Relaxed structures from a DFT study of the reaction GeCl2(g) + H* → GeHCl2* (insertion in a surface bond) at a surface Ge atom next to Ge on H-covered Si(001)-2×1

They can include metastable forms, forms that only their symmetry keeps from distorting, and reference structures, such as a clean host or a free molecule. Many lattices were held, and may come from another functional. Learned potentials proposed many of the starting structures, and made any amorphous part.

A slab (2 Cl, 3 Ge, 48 H and 110 Si atoms), relaxed in r2SCAN+rVV10 with the first 64 atoms held:
163
Lattice="15.3748 0 0 0 15.3748 0 0 0 25" pbc="T T F"
H 1.922 0.789 6
H 5.766 0.789 6
H 9.609 0.789 6
H 13.453 0.789 6
H 1.922 3.055 6
H 5.766 3.055 6
H 9.609 3.055 6
H 13.453 3.055 6
H 1.922 4.633 6
H 5.766 4.633 6
H 9.609 4.633 6
H 13.453 4.633 6
H 1.922 6.899 6
H 5.766 6.899 6
H 9.609 6.899 6
H 13.453 6.899 6
H 1.922 8.476 6
H 5.766 8.476 6
H 9.609 8.476 6
H 13.453 8.476 6
H 1.922 10.742 6
H 5.766 10.742 6
H 9.609 10.742 6
H 13.453 10.742 6
H 1.922 12.32 6
H 5.766 12.32 6
H 9.609 12.32 6
H 13.453 12.32 6
H 1.922 14.586 6
H 5.766 14.586 6
H 9.609 14.586 6
H 13.453 14.586 6
Si 1.922 1.922 6.968
Si 5.766 1.922 6.968
Si 9.609 1.922 6.968
Si 13.453 1.922 6.968
Si 1.922 5.766 6.968
Si 5.766 5.766 6.968
Si 9.609 5.766 6.968
Si 13.453 5.766 6.968
Si 1.922 9.609 6.968
Si 5.766 9.609 6.968
Si 9.609 9.609 6.968
Si 13.453 9.609 6.968
Si 1.922 13.453 6.968
Si 5.766 13.453 6.968
Si 9.609 13.453 6.968
Si 13.453 13.453 6.968
Si 0 1.922 8.327
Si 3.844 1.922 8.327
Si 7.687 1.922 8.327
Si 11.531 1.922 8.327
Si 0 5.766 8.327
Si 3.844 5.766 8.327
Si 7.687 5.766 8.327
Si 11.531 5.766 8.327
Si 0 9.609 8.327
Si 3.844 9.609 8.327
Si 7.687 9.609 8.327
Si 11.531 9.609 8.327
Si 0 13.453 8.327
Si 3.844 13.453 8.327
Si 7.687 13.453 8.327
Si 11.531 13.453 8.327
Si 3.879 0 9.682
Si 7.652 0 9.682
Si 11.566 0 9.679
Si 15.346 0 9.678
Si 3.878 3.844 9.683
Si 7.65 3.845 9.685
Si 11.56 3.843 9.679
Si 15.348 3.841 9.676
Si 3.88 7.687 9.688
Si 7.652 7.687 9.69
Si 11.558 7.687 9.685
Si 15.346 7.687 9.682
Si 3.878 11.531 9.683
Si 7.65 11.53 9.685
Si 11.561 11.531 9.679
Si 15.348 11.533 9.677
Si 9.61 0 10.947
Si 1.924 0 10.952
Si 1.924 3.844 10.954
Si 9.605 3.844 10.955
Si 1.924 7.687 10.959
Si 9.605 7.688 10.969
Si 1.925 11.53 10.954
Si 9.606 11.531 10.955
Si 5.766 0 11.126
Si 13.457 0 11.112
Si 5.762 3.847 11.132
Si 13.456 3.832 11.103
Si 5.768 7.688 11.142
Si 13.452 7.687 11.114
Si 5.762 11.527 11.132
Si 13.457 11.543 11.103
Si 1.925 1.921 12.265
Si 9.611 1.919 12.263
Si 1.929 5.763 12.271
Si 9.605 5.762 12.284
Si 1.929 9.611 12.272
Si 9.606 9.614 12.284
Si 1.924 13.454 12.264
Si 9.611 13.457 12.263
Si 5.763 1.922 12.529
Si 13.46 1.917 12.511
Si 13.464 5.748 12.491
Si 5.748 5.765 12.549
Si 5.748 9.61 12.549
Si 13.465 9.627 12.491
Si 5.763 13.453 12.529
Si 13.46 13.458 12.511
Si 11.431 1.911 13.745
Si 11.452 5.719 13.734
Si 0.1 5.755 13.74
Si 0.1 9.619 13.74
Si 11.453 9.658 13.734
Si 11.431 13.465 13.745
Si 0.11 1.919 13.754
Si 3.729 1.923 13.765
Si 7.803 1.914 13.758
Si 7.783 5.709 13.786
Si 3.718 5.771 13.796
Si 3.719 9.603 13.796
Si 7.783 9.669 13.785
Si 0.11 13.455 13.754
Si 3.729 13.451 13.764
Si 7.803 13.462 13.758
Si 0.665 7.687 14.948
Ge 8.479 7.689 14.92
Si 0.715 0 14.975
Si 3.122 0 14.979
Si 8.415 0 14.978
Si 10.821 0.001 14.971
Si 0.706 3.842 14.971
Si 3.112 3.837 14.991
Si 8.431 3.807 15.003
Si 10.836 3.821 14.974
Si 3.06 7.687 15.001
Ge 10.958 7.689 14.979
Si 0.706 11.533 14.971
Si 3.112 11.538 14.991
Si 8.431 11.569 15.004
Si 10.836 11.555 14.975
H 0.113 7.687 16.335
H 0.176 -0.001 16.367
H 3.653 0 16.374
H 7.882 0 16.372
H 11.363 0.001 16.362
H 0.159 3.842 16.36
H 3.623 3.811 16.391
H 7.923 3.785 16.402
H 11.385 3.828 16.362
H 3.484 7.687 16.42
H 11.445 7.689 16.437
H 0.159 11.531 16.36
H 11.385 11.549 16.363
H 3.622 11.565 16.39
H 7.922 11.59 16.402
H 8.091 7.692 16.495
Cl 5.767 5.969 16.959
Cl 5.758 9.412 16.978
Ge 6.862 7.688 17.878

A slab (2 Cl, 3 Ge, 48 H and 110 Si atoms), relaxed in r2SCAN+rVV10 with the first 64 atoms held:
163
Lattice="15.3748 0 0 0 15.3748 0 0 0 25" pbc="T T F"
H 1.922 0.789 6
H 5.766 0.789 6
H 9.609 0.789 6
H 13.453 0.789 6
H 1.922 3.055 6
H 5.766 3.055 6
H 9.609 3.055 6
H 13.453 3.055 6
H 1.922 4.633 6
H 5.766 4.633 6
H 9.609 4.633 6
H 13.453 4.633 6
H 1.922 6.899 6
H 5.766 6.899 6
H 9.609 6.899 6
H 13.453 6.899 6
H 1.922 8.476 6
H 5.766 8.476 6
H 9.609 8.476 6
H 13.453 8.476 6
H 1.922 10.742 6
H 5.766 10.742 6
H 9.609 10.742 6
H 13.453 10.742 6
H 1.922 12.32 6
H 5.766 12.32 6
H 9.609 12.32 6
H 13.453 12.32 6
H 1.922 14.586 6
H 5.766 14.586 6
H 9.609 14.586 6
H 13.453 14.586 6
Si 1.922 1.922 6.968
Si 5.766 1.922 6.968
Si 9.609 1.922 6.968
Si 13.453 1.922 6.968
Si 1.922 5.766 6.968
Si 5.766 5.766 6.968
Si 9.609 5.766 6.968
Si 13.453 5.766 6.968
Si 1.922 9.609 6.968
Si 5.766 9.609 6.968
Si 9.609 9.609 6.968
Si 13.453 9.609 6.968
Si 1.922 13.453 6.968
Si 5.766 13.453 6.968
Si 9.609 13.453 6.968
Si 13.453 13.453 6.968
Si 0 1.922 8.327
Si 3.844 1.922 8.327
Si 7.687 1.922 8.327
Si 11.531 1.922 8.327
Si 0 5.766 8.327
Si 3.844 5.766 8.327
Si 7.687 5.766 8.327
Si 11.531 5.766 8.327
Si 0 9.609 8.327
Si 3.844 9.609 8.327
Si 7.687 9.609 8.327
Si 11.531 9.609 8.327
Si 0 13.453 8.327
Si 3.844 13.453 8.327
Si 7.687 13.453 8.327
Si 11.531 13.453 8.327
Si 3.875 0 9.682
Si 7.654 0 9.682
Si 11.566 0 9.681
Si 15.343 0 9.682
Si 3.875 3.842 9.679
Si 7.656 3.843 9.681
Si 11.569 3.842 9.678
Si 15.345 3.843 9.681
Si 3.876 7.688 9.683
Si 7.657 7.688 9.684
Si 11.563 7.689 9.685
Si 15.341 7.687 9.684
Si 3.874 11.532 9.681
Si 7.654 11.531 9.682
Si 11.564 11.531 9.682
Si 15.342 11.532 9.681
Si 9.616 3.837 10.946
Si 1.922 -0.001 10.955
Si 9.611 0 10.95
Si 1.923 3.843 10.955
Si 1.922 7.687 10.955
Si 9.61 7.69 10.961
Si 1.921 11.532 10.955
Si 9.609 11.532 10.955
Si 5.764 -0.001 11.12
Si 13.454 0.001 11.122
Si 5.762 3.838 11.115
Si 13.457 3.84 11.12
Si 5.767 7.689 11.122
Si 13.451 7.688 11.127
Si 5.762 11.536 11.118
Si 13.454 11.534 11.12
Si 1.922 1.921 12.269
Si 9.612 1.919 12.266
Si 1.927 5.765 12.269
Si 9.627 5.756 12.259
Si 1.92 9.61 12.269
Si 9.607 9.614 12.278
Si 1.922 13.453 12.27
Si 9.611 13.456 12.265
Si 5.764 1.92 12.521
Si 13.454 1.921 12.524
Si 5.759 5.759 12.512
Si 13.459 5.759 12.522
Si 5.755 9.616 12.519
Si 13.455 9.615 12.522
Si 5.763 13.455 12.523
Si 13.455 13.455 12.523
Si 7.8 5.722 13.718
Si 0.111 1.922 13.763
Si 3.734 1.921 13.761
Si 7.797 1.917 13.753
Si 11.421 1.917 13.761
Si 11.432 5.73 13.761
Si 0.114 5.764 13.761
Si 3.737 5.765 13.766
Si 0.11 9.611 13.763
Si 3.73 9.613 13.764
Si 11.426 9.643 13.762
Si 7.78 9.659 13.759
Si 0.11 13.453 13.763
Si 3.733 13.453 13.764
Si 7.799 13.462 13.753
Si 11.422 13.46 13.758
Si 0.719 0 14.981
Si 3.126 0 14.981
Si 8.405 0.003 14.976
Si 10.812 0.001 14.979
Si 0.72 3.843 14.981
Si 3.128 3.842 14.981
Si 8.403 3.83 14.978
Si 10.81 3.826 14.992
Si 0.717 7.687 14.979
Si 3.126 7.69 14.981
Ge 8.388 7.683 14.955
Ge 10.88 7.686 15.023
Si 0.719 11.532 14.982
Si 3.126 11.533 14.985
Si 8.405 11.561 14.995
Si 10.813 11.552 14.988
H 0.184 0 16.374
H 3.66 0.001 16.374
H 7.866 0.001 16.368
H 11.347 0 16.372
H 0.186 3.845 16.374
H 3.664 3.843 16.374
H 7.845 3.84 16.362
H 11.345 3.831 16.384
H 0.185 7.685 16.373
H 3.655 7.695 16.377
H 0.182 11.531 16.374
H 3.662 11.53 16.377
H 7.867 11.578 16.382
H 11.354 11.55 16.378
H 11.388 7.687 16.471
H 6.091 6.486 17.146
Ge 7.363 7.343 17.113
Cl 6.829 9.189 18.106
Cl 8.78 6.314 18.387

A slab (2 Cl, 3 Ge, 48 H and 110 Si atoms), relaxed in r2SCAN+rVV10 with the first 64 atoms held:
163
Lattice="15.3748 0 0 0 15.3748 0 0 0 25" pbc="T T F"
H 1.922 0.789 6
H 5.766 0.789 6
H 9.609 0.789 6
H 13.453 0.789 6
H 1.922 3.055 6
H 5.766 3.055 6
H 9.609 3.055 6
H 13.453 3.055 6
H 1.922 4.633 6
H 5.766 4.633 6
H 9.609 4.633 6
H 13.453 4.633 6
H 1.922 6.899 6
H 5.766 6.899 6
H 9.609 6.899 6
H 13.453 6.899 6
H 1.922 8.476 6
H 5.766 8.476 6
H 9.609 8.476 6
H 13.453 8.476 6
H 1.922 10.742 6
H 5.766 10.742 6
H 9.609 10.742 6
H 13.453 10.742 6
H 1.922 12.32 6
H 5.766 12.32 6
H 9.609 12.32 6
H 13.453 12.32 6
H 1.922 14.586 6
H 5.766 14.586 6
H 9.609 14.586 6
H 13.453 14.586 6
Si 1.922 1.922 6.968
Si 5.766 1.922 6.968
Si 9.609 1.922 6.968
Si 13.453 1.922 6.968
Si 1.922 5.766 6.968
Si 5.766 5.766 6.968
Si 9.609 5.766 6.968
Si 13.453 5.766 6.968
Si 1.922 9.609 6.968
Si 5.766 9.609 6.968
Si 9.609 9.609 6.968
Si 13.453 9.609 6.968
Si 1.922 13.453 6.968
Si 5.766 13.453 6.968
Si 9.609 13.453 6.968
Si 13.453 13.453 6.968
Si 0 1.922 8.327
Si 3.844 1.922 8.327
Si 7.687 1.922 8.327
Si 11.531 1.922 8.327
Si 0 5.766 8.327
Si 3.844 5.766 8.327
Si 7.687 5.766 8.327
Si 11.531 5.766 8.327
Si 0 9.609 8.327
Si 3.844 9.609 8.327
Si 7.687 9.609 8.327
Si 11.531 9.609 8.327
Si 0 13.453 8.327
Si 3.844 13.453 8.327
Si 7.687 13.453 8.327
Si 11.531 13.453 8.327
Si 3.878 0 9.682
Si 7.653 0 9.682
Si 11.566 0 9.679
Si 15.346 0 9.678
Si 3.878 3.843 9.683
Si 7.65 3.845 9.685
Si 11.56 3.843 9.679
Si 15.348 3.841 9.676
Si 3.88 7.687 9.688
Si 7.652 7.687 9.69
Si 11.558 7.687 9.685
Si 15.346 7.687 9.682
Si 3.878 11.531 9.683
Si 7.65 11.53 9.685
Si 11.56 11.531 9.679
Si 15.348 11.533 9.676
Si 9.61 0 10.947
Si 1.924 0 10.952
Si 1.924 3.844 10.953
Si 9.606 3.843 10.955
Si 1.924 7.687 10.959
Si 9.605 7.687 10.969
Si 1.924 11.53 10.954
Si 9.605 11.531 10.956
Si 5.766 0 11.126
Si 13.457 0 11.112
Si 5.762 3.847 11.132
Si 13.456 3.831 11.103
Si 5.768 7.687 11.142
Si 13.452 7.687 11.114
Si 5.762 11.527 11.132
Si 13.456 11.543 11.103
Si 1.924 1.921 12.264
Si 9.611 1.918 12.264
Si 1.929 5.763 12.271
Si 9.606 5.761 12.283
Si 1.929 9.612 12.271
Si 9.605 9.613 12.284
Si 1.925 13.454 12.265
Si 9.612 13.456 12.264
Si 5.763 1.922 12.529
Si 13.46 1.917 12.512
Si 13.464 5.748 12.491
Si 5.748 5.765 12.549
Si 5.748 9.61 12.549
Si 13.464 9.627 12.491
Si 5.764 13.452 12.529
Si 13.46 13.458 12.511
Si 11.431 1.91 13.746
Si 11.452 5.718 13.733
Si 0.099 5.755 13.74
Si 0.099 9.619 13.74
Si 11.452 9.657 13.734
Si 11.431 13.465 13.746
Si 0.11 1.919 13.754
Si 3.729 1.923 13.764
Si 7.802 1.913 13.758
Si 7.783 5.708 13.784
Si 3.718 5.771 13.795
Si 3.718 9.603 13.795
Si 7.782 9.666 13.785
Si 0.11 13.455 13.754
Si 3.73 13.451 13.765
Si 7.802 13.461 13.758
Si 0.665 7.687 14.947
Ge 8.48 7.687 14.92
Si 0.715 0 14.975
Si 3.123 0 14.979
Si 8.414 0 14.978
Si 10.82 0 14.973
Si 0.706 3.842 14.971
Si 3.112 3.836 14.99
Si 8.431 3.807 15.003
Si 10.836 3.821 14.974
Si 3.06 7.687 14.999
Ge 10.959 7.687 14.979
Si 0.706 11.533 14.971
Si 3.112 11.537 14.99
Si 8.431 11.568 15.003
Si 10.836 11.554 14.975
H 0.114 7.687 16.335
H 0.176 0 16.366
H 3.653 0.001 16.374
H 7.881 0 16.372
H 11.361 0.001 16.364
H 0.159 3.843 16.359
H 3.622 3.81 16.39
H 7.923 3.785 16.402
H 11.384 3.828 16.363
H 3.483 7.687 16.419
H 11.446 7.687 16.437
H 0.159 11.531 16.36
H 11.384 11.547 16.363
H 3.623 11.563 16.39
H 7.923 11.589 16.402
H 8.097 7.683 16.495
Cl 5.769 5.959 16.973
Cl 5.769 9.404 16.968
Ge 6.868 7.683 17.879

A slab (2 Cl, 3 Ge, 48 H and 110 Si atoms), relaxed in r2SCAN+rVV10 with the first 64 atoms held:
163
Lattice="15.3748 0 0 0 15.3748 0 0 0 25" pbc="T T F"
H 1.922 0.789 6
H 5.766 0.789 6
H 9.609 0.789 6
H 13.453 0.789 6
H 1.922 3.055 6
H 5.766 3.055 6
H 9.609 3.055 6
H 13.453 3.055 6
H 1.922 4.633 6
H 5.766 4.633 6
H 9.609 4.633 6
H 13.453 4.633 6
H 1.922 6.899 6
H 5.766 6.899 6
H 9.609 6.899 6
H 13.453 6.899 6
H 1.922 8.476 6
H 5.766 8.476 6
H 9.609 8.476 6
H 13.453 8.476 6
H 1.922 10.742 6
H 5.766 10.742 6
H 9.609 10.742 6
H 13.453 10.742 6
H 1.922 12.32 6
H 5.766 12.32 6
H 9.609 12.32 6
H 13.453 12.32 6
H 1.922 14.586 6
H 5.766 14.586 6
H 9.609 14.586 6
H 13.453 14.586 6
Si 1.922 1.922 6.968
Si 5.766 1.922 6.968
Si 9.609 1.922 6.968
Si 13.453 1.922 6.968
Si 1.922 5.766 6.968
Si 5.766 5.766 6.968
Si 9.609 5.766 6.968
Si 13.453 5.766 6.968
Si 1.922 9.609 6.968
Si 5.766 9.609 6.968
Si 9.609 9.609 6.968
Si 13.453 9.609 6.968
Si 1.922 13.453 6.968
Si 5.766 13.453 6.968
Si 9.609 13.453 6.968
Si 13.453 13.453 6.968
Si 0 1.922 8.327
Si 3.844 1.922 8.327
Si 7.687 1.922 8.327
Si 11.531 1.922 8.327
Si 0 5.766 8.327
Si 3.844 5.766 8.327
Si 7.687 5.766 8.327
Si 11.531 5.766 8.327
Si 0 9.609 8.327
Si 3.844 9.609 8.327
Si 7.687 9.609 8.327
Si 11.531 9.609 8.327
Si 0 13.453 8.327
Si 3.844 13.453 8.327
Si 7.687 13.453 8.327
Si 11.531 13.453 8.327
Si 3.876 0 9.682
Si 7.654 0 9.681
Si 11.566 0 9.681
Si 15.342 0 9.682
Si 3.874 3.843 9.68
Si 7.655 3.844 9.682
Si 11.565 3.844 9.682
Si 15.343 3.843 9.68
Si 3.876 7.687 9.684
Si 7.657 7.687 9.686
Si 11.562 7.687 9.687
Si 15.339 7.687 9.684
Si 3.874 11.532 9.68
Si 7.654 11.531 9.682
Si 11.565 11.531 9.682
Si 15.343 11.532 9.68
Si 9.611 0 10.949
Si 1.922 0 10.954
Si 1.921 3.843 10.954
Si 9.609 3.842 10.953
Si 1.921 7.687 10.955
Si 9.609 7.687 10.967
Si 1.921 11.532 10.954
Si 9.609 11.534 10.953
Si 5.765 0 11.12
Si 13.454 0 11.121
Si 5.763 3.838 11.118
Si 13.457 3.839 11.119
Si 5.768 7.687 11.125
Si 13.45 7.687 11.128
Si 5.763 11.537 11.118
Si 13.456 11.535 11.119
Si 1.922 1.921 12.268
Si 9.611 1.919 12.264
Si 1.92 5.765 12.268
Si 9.616 5.76 12.278
Si 1.92 9.61 12.268
Si 9.615 9.616 12.278
Si 1.922 13.453 12.268
Si 9.612 13.456 12.265
Si 5.765 1.92 12.522
Si 13.454 1.92 12.523
Si 5.756 5.758 12.519
Si 13.457 5.757 12.522
Si 5.755 9.617 12.519
Si 13.457 9.618 12.521
Si 5.765 13.455 12.522
Si 13.454 13.455 12.523
Si 0.11 1.921 13.761
Si 3.734 1.921 13.761
Si 7.799 1.914 13.754
Si 11.421 1.918 13.758
Si 7.784 5.706 13.755
Si 11.432 5.729 13.765
Si 0.111 5.763 13.763
Si 3.73 5.763 13.763
Si 0.111 9.611 13.763
Si 3.729 9.611 13.763
Si 11.432 9.647 13.764
Si 7.784 9.67 13.756
Si 0.11 13.454 13.761
Si 3.734 13.454 13.761
Si 7.799 13.461 13.754
Si 11.421 13.458 13.759
Ge 8.416 7.688 14.933
Si 0.718 0 14.98
Si 3.126 0 14.98
Si 8.407 0.001 14.976
Si 10.814 0.001 14.976
Si 0.717 3.842 14.981
Si 3.125 3.841 14.98
Si 8.408 3.812 15
Si 10.816 3.822 14.999
Si 0.716 7.687 14.979
Si 3.124 7.687 14.978
Ge 10.906 7.688 15.028
Si 0.717 11.533 14.981
Si 3.124 11.534 14.98
Si 8.409 11.564 15.001
Si 10.817 11.553 14.999
H 0.184 -0.001 16.373
H 3.661 0 16.373
H 7.869 0.001 16.368
H 11.35 0.001 16.369
H 0.183 3.842 16.374
H 3.661 3.843 16.373
H 7.844 3.8 16.379
H 11.367 3.809 16.384
H 0.183 7.687 16.373
H 3.661 7.687 16.372
H 7.762 7.685 16.409
H 0.183 11.532 16.374
H 3.661 11.532 16.373
H 7.845 11.575 16.379
H 11.366 11.565 16.384
H 11.45 7.691 16.455
Cl 9.538 5.975 18.134
Cl 9.516 9.386 18.16
Ge 8.103 7.672 18.289

A slab (2 Cl, 3 Ge, 48 H and 110 Si atoms), relaxed in r2SCAN+rVV10 with the first 64 atoms held:
163
Lattice="15.3748 0 0 0 15.3748 0 0 0 25" pbc="T T F"
H 1.922 0.789 6
H 5.766 0.789 6
H 9.609 0.789 6
H 13.453 0.789 6
H 1.922 3.055 6
H 5.766 3.055 6
H 9.609 3.055 6
H 13.453 3.055 6
H 1.922 4.633 6
H 5.766 4.633 6
H 9.609 4.633 6
H 13.453 4.633 6
H 1.922 6.899 6
H 5.766 6.899 6
H 9.609 6.899 6
H 13.453 6.899 6
H 1.922 8.476 6
H 5.766 8.476 6
H 9.609 8.476 6
H 13.453 8.476 6
H 1.922 10.742 6
H 5.766 10.742 6
H 9.609 10.742 6
H 13.453 10.742 6
H 1.922 12.32 6
H 5.766 12.32 6
H 9.609 12.32 6
H 13.453 12.32 6
H 1.922 14.586 6
H 5.766 14.586 6
H 9.609 14.586 6
H 13.453 14.586 6
Si 1.922 1.922 6.968
Si 5.766 1.922 6.968
Si 9.609 1.922 6.968
Si 13.453 1.922 6.968
Si 1.922 5.766 6.968
Si 5.766 5.766 6.968
Si 9.609 5.766 6.968
Si 13.453 5.766 6.968
Si 1.922 9.609 6.968
Si 5.766 9.609 6.968
Si 9.609 9.609 6.968
Si 13.453 9.609 6.968
Si 1.922 13.453 6.968
Si 5.766 13.453 6.968
Si 9.609 13.453 6.968
Si 13.453 13.453 6.968
Si 0 1.922 8.327
Si 3.844 1.922 8.327
Si 7.687 1.922 8.327
Si 11.531 1.922 8.327
Si 0 5.766 8.327
Si 3.844 5.766 8.327
Si 7.687 5.766 8.327
Si 11.531 5.766 8.327
Si 0 9.609 8.327
Si 3.844 9.609 8.327
Si 7.687 9.609 8.327
Si 11.531 9.609 8.327
Si 0 13.453 8.327
Si 3.844 13.453 8.327
Si 7.687 13.453 8.327
Si 11.531 13.453 8.327
Si 3.876 -0.001 9.68
Si 7.654 -0.001 9.68
Si 15.344 -0.001 9.68
Si 3.876 3.844 9.682
Si 7.654 3.846 9.685
Si 11.561 3.846 9.685
Si 15.344 3.844 9.682
Si 3.878 7.685 9.685
Si 7.656 7.685 9.688
Si 11.56 7.685 9.688
Si 15.342 7.686 9.684
Si 3.873 11.533 9.678
Si 7.654 11.531 9.68
Si 11.567 11.532 9.678
Si 15.344 11.533 9.678
Si 11.568 15.373 9.678
Si 9.612 11.535 10.947
Si 9.613 15.371 10.943
Si 1.923 0.001 10.953
Si 1.923 3.846 10.957
Si 9.607 3.849 10.962
Si 1.923 7.684 10.957
Si 9.607 7.676 10.971
Si 1.921 11.533 10.952
Si 5.764 0 11.118
Si 13.456 -0.001 11.118
Si 5.763 3.844 11.125
Si 13.455 3.84 11.118
Si 5.768 7.678 11.131
Si 13.45 7.685 11.125
Si 5.76 11.537 11.114
Si 13.457 11.537 11.114
Si 1.924 1.922 12.267
Si 9.618 1.915 12.254
Si 1.928 5.765 12.278
Si 9.6 5.761 12.307
Si 1.92 9.611 12.263
Si 9.621 9.614 12.262
Si 1.922 13.454 12.267
Si 9.611 13.454 12.262
Si 5.763 1.919 12.519
Si 13.457 1.917 12.517
Si 5.755 5.757 12.544
Si 13.455 5.757 12.523
Si 5.747 9.616 12.509
Si 13.462 9.618 12.511
Si 5.762 13.454 12.52
Si 13.457 13.454 12.52
Si 7.804 1.91 13.733
Si 11.427 1.914 13.749
Si 11.438 9.642 13.749
Si 7.783 9.668 13.722
Si 0.11 1.921 13.757
Si 3.733 1.924 13.761
Si 7.771 5.698 13.808
Si 11.434 5.724 13.776
Si 0.108 5.763 13.761
Si 3.73 5.764 13.79
Si 0.11 9.613 13.756
Si 3.726 9.61 13.761
Si 0.111 13.455 13.761
Si 3.733 13.455 13.761
Si 7.797 13.463 13.753
Si 11.423 13.461 13.754
Ge 8.419 7.708 14.923
Si 0.719 0.002 14.978
Si 3.126 0.002 14.979
Si 8.407 0.004 14.969
Si 10.814 0.001 14.972
Si 0.712 3.84 14.978
Si 3.118 3.834 14.993
Si 8.416 3.78 15.012
Si 10.821 3.81 14.999
Si 0.709 7.691 14.973
Si 3.114 7.696 14.988
Ge 10.905 7.694 15.025
Si 0.717 11.533 14.977
Si 3.124 11.533 14.978
Si 10.817 11.548 14.977
Si 8.41 11.552 14.975
H 0.183 0.002 16.371
H 3.66 0.001 16.372
H 7.867 0.011 16.36
H 11.349 0.001 16.365
H 7.877 3.672 16.388
H 0.17 3.837 16.368
H 3.629 3.808 16.392
H 11.378 3.793 16.382
H 0.169 7.696 16.364
H 3.62 7.731 16.388
H 7.829 7.876 16.418
H 0.182 11.53 16.37
H 3.659 11.53 16.371
H 7.866 11.527 16.365
H 11.349 11.541 16.371
H 11.406 7.721 16.474
Cl 5.881 5.718 17.067
Cl 9.181 5.786 18.015
Ge 7.361 7.074 18.048
